Relaxed crystal structures

Na4FeO3 (Cc), relaxed in r2SCAN:
{"group": "Cc", "cell": {"a": 6.197, "b": 10.45, "c": 8.622, "beta": 122.01}, "sites": [["Fe", "4a", 0, -0.0331, 0], ["O", "4a", 0.6831, -0.0055, -0.0319], ["O", "4a", 0.1862, 0.1218, 0.0562], ["O", "4a", 0.1721, 0.825, -0.01], ["Na", "4a", 0.9503, 0.3064, 0.8671], ["Na", "4a", 0.8719, 0.6513, 0.8918], ["Na", "4a", 0.5304, -0.0307, 0.1601], ["Na", "4a", 0.92, 0.1617, 0.1625]]}

Na3FeO2 (P42/mnm), relaxed in r2SCAN:
{"group": "P4_2/mnm", "cell": {"a": 5.541, "c": 6.264}, "sites": [["Fe", "2a", 0, 0, 0], ["Na", "2b", 0, 0, 0.5], ["Na", "4d", 0, 0.5, 0.25], ["O", "4f", 0.2255, 0.2255, 0]]}

Na8Fe2O7 (R-3), relaxed in r2SCAN:
{"group": "R-3", "cell": {"a": 6.34, "c": 24.176}, "sites": [["O", "3a", 0, 0, 0], ["Fe", "6c", 0, 0, 0.0749], ["O", "18f", 0.2587, -0.0379, 0.1053], ["Na", "6c", "1/3", "2/3", 0.0553], ["Na", "18f", 0.4128, 0.3692, 0.1296]]}

Na3FeO2 (C2/m), relaxed in r2SCAN:
{"group": "C2/m", "cell": {"a": 7.41, "b": 3.833, "c": 8.002, "beta": 90.49}, "sites": [["Na", "2a", 0, 0, 0], ["Na", "4i", 0.3112, 0, 0.2851], ["Fe", "2c", 0, 0, 0.5], ["O", "4i", 0.0093, 0, 0.7239]]}

Na3FeO2 (C2/m), relaxed in r2SCAN:
{"group": "C2/m", "cell": {"a": 15.106, "b": 4.623, "c": 6.559, "beta": 110.69}, "sites": [["Fe", "4i", 0.1491, 0, 0.0017], ["O", "4i", 0.2006, 0, 0.2924], ["O", "4i", 0.1065, 0, 0.7077], ["Na", "4i", 0.0522, 0, 0.331], ["Na", "4i", 0.3543, 0, 0.2667], ["Na", "4i", 0.2596, 0, 0.6697]]}

Na3FeO2 (Fmmm), relaxed in r2SCAN:
{"group": "Fmmm", "cell": {"a": 14.642, "b": 12.217, "c": 4.681}, "sites": [["Fe", "8g", 0.1591, 0, 0], ["Na", "8h", 0, 0.1374, 0], ["O", "16o", 0.1548, 0.1471, 0], ["Na", "16o", 0.3201, 0.1631, 0]]}

Na4FeO3 (Cmc21), relaxed in r2SCAN:
{"group": "Cmc2_1", "cell": {"a": 4.495, "b": 10.609, "c": 10.673}, "sites": [["Na", "4a", 0, 0.0194, 0], ["Na", "4a", 0, 0.2487, 0.38], ["Na", "4a", 0, 0.2741, 0.077], ["Na", "4a", 0, 0.3575, 0.7237], ["Fe", "4a", 0, 0.083, 0.736], ["O", "4a", 0, 0.0902, 0.2131], ["O", "4a", 0, 0.1736, 0.5853], ["O", "4a", 0, 0.1876, 0.8745]]}

Na4FeO3 (Pmmn), relaxed in r2SCAN:
{"group": "Pmmn", "origin": 2, "cell": {"a": 8.395, "b": 4.613, "c": 6.813}, "sites": [["Fe", "2a", 0.25, 0.25, 0.0679], ["O", "2a", 0.25, 0.25, 0.794], ["O", "4f", 0.4366, 0.25, 0.2105], ["Na", "2a", 0.25, 0.25, 0.466], ["Na", "2b", 0.25, 0.75, 0.7855], ["Na", "4f", 0.5203, 0.25, 0.8242]]}

Na4FeO3 (C2/m), relaxed in r2SCAN:
{"group": "C2/m", "cell": {"a": 10.604, "b": 4.459, "c": 12.012, "beta": 102.34}, "sites": [["Fe", "4i", 0.0596, 0, 0.2759], ["O", "4i", 0.1166, 0, 0.1324], ["O", "4i", 0.8817, 0, 0.2421], ["O", "4i", 0.2042, 0, 0.3858], ["Na", "4i", 0.8995, 0, 0.0565], ["Na", "4i", 0.3412, 0, 0.2645], ["Na", "4i", 0.6652, 0, 0.1729], ["Na", "4i", 0.7818, 0, 0.4246]]}

Na10Fe2O7 (Cm), relaxed in r2SCAN:
{"group": "Cm", "cell": {"a": 10.93, "b": 4.423, "c": 13.146, "beta": 96.89}, "sites": [["Fe", "2a", 0.0656, 0, 0.252], ["Fe", "2a", 0.9846, 0, 0.7653], ["O", "2a", 0.9552, 0, 0.1262], ["O", "2a", 0.0899, 0, 0.89], ["O", "2a", 0.2282, 0, 0.2225], ["O", "2a", 0.8219, 0, 0.7845], ["O", "2a", 0.9704, 0, 0.357], ["O", "2a", 0.0559, 0, 0.6456], ["O", "2a", 0.3261, 0, 0.5338], ["Na", "2a", 0.1392, 0, 0.0561], ["Na", "2a", 0.9019, 0, 0.9525], ["Na", "2a", 0.7848, 0, 0.2441], ["Na", "2a", 0.2667, 0, 0.7089], ["Na", "2a", 0.416, 0, 0.155], ["Na", "2a", 0.6414, 0, 0.8465], ["Na", "2a", 0.3904, 0, 0.3798], ["Na", "2a", 0.5155, 0, 0.6198], ["Na", "2a", 0.128, 0, 0.4894], ["Na", "2a", 0.8604, 0, 0.5413]]}

Na3FeO2 (Imm2), relaxed in r2SCAN:
{"group": "Imm2", "cell": {"a": 9.542, "b": 4.61, "c": 9.417}, "sites": [["Fe", "4c", 0.1461, 0, 0.123], ["O", "2a", 0, 0, 0.2531], ["O", "4c", 0.2865, 0, -0.0014], ["O", "2a", 0, 0, 0.649], ["Na", "4c", 0.1675, 0, 0.7984], ["Na", "2b", 0, 0.5, 0.322], ["Na", "2b", 0, 0.5, 0.6318], ["Na", "4c", 0.3351, 0.5, 0.982]]}

KNa3FeO3 (Cmc21), relaxed in r2SCAN:
{"group": "Cmc2_1", "cell": {"a": 4.61, "b": 10.661, "c": 11.857}, "sites": [["Na", "4a", 0, 0.0452, 0.014], ["K", "4a", 0, 0.245, 0.3965], ["Na", "4a", 0, 0.3186, 0.1209], ["Na", "4a", 0, 0.3246, 0.7176], ["Fe", "4a", 0, 0.0457, 0.7371], ["O", "4a", 0, 0.1213, 0.1964], ["O", "4a", 0, 0.1421, 0.6017], ["O", "4a", 0, 0.1543, 0.8559]]}
